Relaxed surfaces of K2Cu3Se3 (P4/nmm)

Miller indices refer to the conventional cell with roughly a = 4.0 Å, c = 20.8 Å. A slab's termination, or an adsorbate's site, needn't be the most stable one. Unless it was free, the lattice is the bulk crystal's, which may come from another functional.

A (001) slab (6 Cu, 4 K and 6 Se atoms), relaxed in r2SCAN+rVV10:
16
Lattice="4.0636 0 0 0 4.0636 0 0 0 33.9236" pbc="T T F"
K 1.016 1.016 7.711
Se 3.048 3.048 8.969
Cu 3.048 1.016 10.481
Cu 1.016 3.048 10.481
Se 1.016 1.016 11.823
K 3.048 3.048 13.705
Se 1.016 1.016 15.58
Cu 3.048 1.016 16.962
Cu 1.016 3.048 16.962
Se 3.048 3.048 18.344
K 1.016 1.016 20.219
Se 3.048 3.048 22.101
Cu 3.048 1.016 23.443
Cu 1.016 3.048 23.443
Se 1.016 1.016 24.954
K 3.048 3.048 26.213
